Relaxed structures: I-42d CdGeAs2(110) on P21/c LaVO4(010)

2 cells of CdGeAs2(110) on 2 of LaVO4(010), with [1-1-1] along [101]; the film is strained by +0.3% and −4.5% in the plane and +2.0% along its normal. The learned potential PET-MAD placed the film on the substrate, for up to three pairs of terminations. DFT then relaxed up to 6 Å on each side of the interface, with the rest of the substrate held and the rest of the film rigid, and the same atoms of each slab alone.

The interface (44 As, 22 Cd, 22 Ge, 20 La, 80 O and 20 V atoms), relaxed in r2SCAN+rVV10:
208
Lattice="-1.8126 6.7786 0 -13.4141 0 0 0 0 56" pbc="T T F"
O -8.96 5.15 7.253
O -2.253 5.15 7.253
O -13.193 6.565 7.817
O -6.486 6.565 7.817
V -14.326 5.399 8.275
V -7.619 5.399 8.275
La -11.027 5.332 8.389
La -4.32 5.332 8.389
O -10.961 2.802 8.481
O -4.254 2.802 8.481
O -13.271 4.057 8.544
O -6.564 4.057 8.544
O -8.752 0.905 8.886
O -2.045 0.905 8.886
V -9.87 2.06 9.539
V -3.163 2.06 9.539
La -13.198 1.865 9.639
La -6.491 1.865 9.639
O -8.352 6.028 9.714
O -1.645 6.028 9.714
O -8.78 3.218 10.109
O -2.073 3.218 10.109
O -10.944 1.496 10.768
O -4.237 1.496 10.768
O -10.985 5.22 10.78
O -4.278 5.22 10.78
O -13.129 3.504 11.501
O -6.421 3.504 11.501
O -13.587 0.804 11.907
O -6.88 0.804 11.907
La -8.723 4.907 11.889
La -2.016 4.907 11.889
V -12.113 4.756 11.996
V -5.406 4.756 11.996
O -13.226 5.952 12.438
O -6.519 5.952 12.438
O -8.937 2.595 12.799
O -2.23 2.595 12.799
V -7.841 1.352 13.207
V -1.134 1.352 13.207
La -11.159 1.513 13.268
La -4.452 1.513 13.268
O -11.15 4.159 13.276
O -4.442 4.159 13.276
O -8.919 0.11 13.633
O -2.212 0.11 13.633
O -13.388 1.734 14.423
O -6.681 1.734 14.423
O -8.546 5.045 14.386
O -1.839 5.045 14.386
O -13.014 6.669 15.176
O -6.307 6.669 15.176
O -10.784 2.619 15.533
O -4.077 2.619 15.533
La -10.775 5.266 15.541
La -4.068 5.266 15.541
V -14.092 5.427 15.603
V -7.385 5.427 15.603
O -12.997 4.183 16.01
O -6.29 4.183 16.01
O -8.737 0.794 16.428
O -2.03 0.794 16.428
V -9.832 2.037 16.835
V -3.126 2.037 16.835
La -13.222 1.877 16.897
La -6.515 1.877 16.897
O -8.337 6.009 16.905
O -1.63 6.009 16.905
O -8.755 3.279 17.262
O -2.048 3.279 17.262
O -10.941 5.123 18.015
O -4.234 5.123 18.015
O -10.993 1.656 18.052
O -4.286 1.656 18.052
O -13.179 3.499 18.805
O -6.472 3.499 18.805
O -13.597 0.77 19.162
O -6.89 0.77 19.162
V -12.101 4.741 19.232
V -5.394 4.741 19.232
La -8.711 4.902 19.17
La -2.004 4.902 19.17
O -13.195 5.987 19.597
O -6.483 5.987 19.62
O -8.972 2.573 20.044
O -2.248 2.579 20.041
V -1.158 1.339 20.45
V -7.85 1.36 20.451
La -11.205 1.471 20.504
La -4.451 1.534 20.524
O -4.469 4.162 20.55
O -11.168 4.185 20.556
O -8.872 0.1 20.901
O -2.236 0.096 20.856
O -6.68 1.832 21.646
O -1.837 4.971 21.569
O -13.457 1.684 21.699
O -8.533 5.102 21.667
O -12.954 6.559 22.364
O -6.336 6.762 22.417
O -11.048 2.477 22.748
V -14.12 5.399 22.799
La -4.074 5.351 22.786
O -3.959 2.838 22.937
La -10.755 5.218 22.851
V -7.429 5.554 22.92
O -13.108 4.135 23.348
O -6.294 4.33 23.412
O -8.759 0.835 23.619
O -2.12 0.861 23.704
V -9.9 2.056 23.938
O -1.768 6.08 23.928
La -6.58 2.046 24.025
O -8.983 3.439 24.031
O -8.402 6.252 24.098
La -13.269 1.838 24.185
V -3.102 2.134 24.244
O -1.939 3.144 24.916
O -10.92 1.679 25.342
O -4.44 1.675 25.311
As -11.7 4.686 26.25
Ge -4.67 5.504 26.374
As -2.443 6.623 26.747
As -8.139 2.911 26.814
As -4.459 0.567 26.881
Cd -14.278 4.514 26.878
Ge -10.599 2.685 26.96
Cd -7.064 0.569 27.338
As -5.188 4.619 28.668
Cd -11.702 5.696 28.706
As -11.142 1.238 28.817
Cd -3.909 2.318 28.824
Ge -13.517 0.769 28.891
Ge -7.481 3.941 28.919
As -1.348 2.865 28.963
As -9.077 5.761 29.325
As -7.975 2.666 30.918
As -2.239 6.192 30.904
Ge -14.431 4.093 31.04
Ge -6.724 0.606 31.064
Cd -10.589 2.424 31.117
As -12.081 4.594 31.127
Cd -4.791 5.715 31.059
As -4.39 1.148 31.154
As -1.53 2.867 33.079
As -9.144 6.256 33.079
Cd -13.531 0.666 33.168
Ge -3.871 2.362 33.203
Cd -7.73 4.055 33.168
Ge -11.484 5.752 33.203
As -10.959 1.033 33.336
As -5.158 4.423 33.336
As -4.25 1.035 35.207
As -11.864 4.425 35.207
Ge -10.579 2.363 35.339
Ge -4.779 5.752 35.339
Cd -6.82 0.668 35.379
Cd -14.433 4.057 35.379
As -8.237 2.865 35.465
As -2.436 6.254 35.465
As -11.138 1.172 37.378
As -5.337 4.561 37.378
Ge -13.478 0.668 37.502
Cd -3.924 2.361 37.467
Ge -7.677 4.057 37.502
Cd -11.537 5.75 37.467
As -1.352 2.728 37.636
As -8.965 6.117 37.636
As -8.057 2.73 39.506
As -2.256 6.119 39.506
Ge -6.773 0.668 39.638
Ge -14.386 4.057 39.638
Cd -10.626 2.362 39.679
Cd -4.825 5.752 39.679
As -4.43 1.17 39.764
As -12.044 4.559 39.764
As -1.53 2.867 41.678
As -9.144 6.256 41.678
Cd -13.531 0.666 41.767
Ge -3.871 2.362 41.802
Cd -7.73 4.055 41.767
Ge -11.484 5.752 41.802
As -10.959 1.033 41.935
As -5.158 4.423 41.935
As -4.233 1.056 43.844
As -11.846 4.446 43.844
Cd -6.822 0.696 43.939
Ge -10.573 2.365 43.922
Cd -14.436 4.085 43.939
Ge -4.773 5.754 43.922
As -8.237 2.897 44.064
As -2.436 6.286 44.064
As -11.126 1.139 45.922
As -5.325 4.529 45.922
Ge -13.49 0.724 46.122
Ge -7.689 4.114 46.122
Cd -3.973 2.28 46.225
As -1.398 2.781 46.207
Cd -11.586 5.669 46.225
As -9.011 6.17 46.207
Ge -6.464 1.053 47.781
Cd -10.518 2.788 47.841
Ge -14.077 4.443 47.781
Cd -4.718 6.178 47.841
As -7.881 2.972 48.265
As -2.08 6.362 48.265
As -4.381 1.347 48.739
As -11.994 4.736 48.739

The strained slab of I-42d CdGeAs2(110) alone (44 As, 22 Cd and 22 Ge atoms), relaxed in r2SCAN+rVV10:
88
Lattice="-1.8126 6.7786 0 -13.4141 0 0 0 0 35.84" pbc="T T F"
As -4.165 1.164 6.655
As -11.778 4.553 6.655
As -8.219 3.109 7.137
As -2.418 6.498 7.137
Cd -6.607 1.021 7.589
Ge -10.57 2.825 7.622
Cd -14.22 4.411 7.589
Ge -4.769 6.215 7.622
Cd -3.907 2.213 9.13
Cd -11.52 5.603 9.13
As -11.078 1.115 9.215
As -5.277 4.504 9.215
Ge -13.452 0.665 9.302
Ge -7.651 4.054 9.302
As -1.36 2.704 9.496
As -8.973 6.094 9.496
As -8.037 2.73 11.319
As -2.236 6.119 11.319
Ge -6.792 0.648 11.479
As -4.444 1.159 11.547
Cd -10.611 2.352 11.529
Ge -14.406 4.038 11.479
As -12.058 4.549 11.547
Cd -4.81 5.741 11.529
As -1.536 2.831 13.496
As -9.149 6.221 13.496
Cd -13.536 0.63 13.585
Ge -3.876 2.327 13.62
Cd -7.736 4.02 13.585
Ge -11.489 5.716 13.62
As -10.964 0.998 13.753
As -5.164 4.387 13.753
As -4.256 1 15.624
As -11.869 4.389 15.624
Cd -6.825 0.632 15.796
Ge -10.585 2.327 15.755
Cd -14.438 4.021 15.796
Ge -4.784 5.716 15.755
As -8.242 2.829 15.882
As -2.441 6.218 15.882
As -11.143 1.137 17.795
As -5.342 4.526 17.795
Ge -13.483 0.632 17.919
Cd -3.929 2.325 17.884
Ge -7.683 4.021 17.919
Cd -11.542 5.715 17.884
As -1.357 2.693 18.053
As -8.97 6.082 18.053
As -8.062 2.694 19.923
As -2.261 6.084 19.923
Ge -6.778 0.632 20.055
Cd -10.631 2.327 20.096
Ge -14.391 4.022 20.055
Cd -4.831 5.716 20.096
As -4.435 1.134 20.181
As -12.049 4.524 20.181
As -1.536 2.831 22.095
As -9.149 6.221 22.095
Cd -13.536 0.63 22.184
Ge -3.876 2.327 22.219
Cd -7.736 4.02 22.184
Ge -11.489 5.716 22.219
As -10.964 0.998 22.352
As -5.164 4.387 22.352
As -4.238 1.021 24.261
Ge -10.579 2.329 24.339
As -11.851 4.41 24.261
Ge -4.778 5.718 24.339
Cd -6.827 0.66 24.356
Cd -14.441 4.05 24.356
As -8.242 2.861 24.481
As -2.442 6.25 24.481
As -11.131 1.104 26.339
As -5.33 4.493 26.339
Ge -13.495 0.689 26.539
Ge -7.694 4.078 26.539
Cd -3.978 2.245 26.642
As -1.403 2.746 26.624
Cd -11.591 5.634 26.642
As -9.017 6.135 26.624
Ge -6.469 1.018 28.198
Ge -14.082 4.407 28.198
Cd -10.523 2.753 28.258
Cd -4.723 6.142 28.258
As -7.886 2.937 28.682
As -2.085 6.326 28.682
As -4.386 1.311 29.155
As -11.999 4.7 29.155
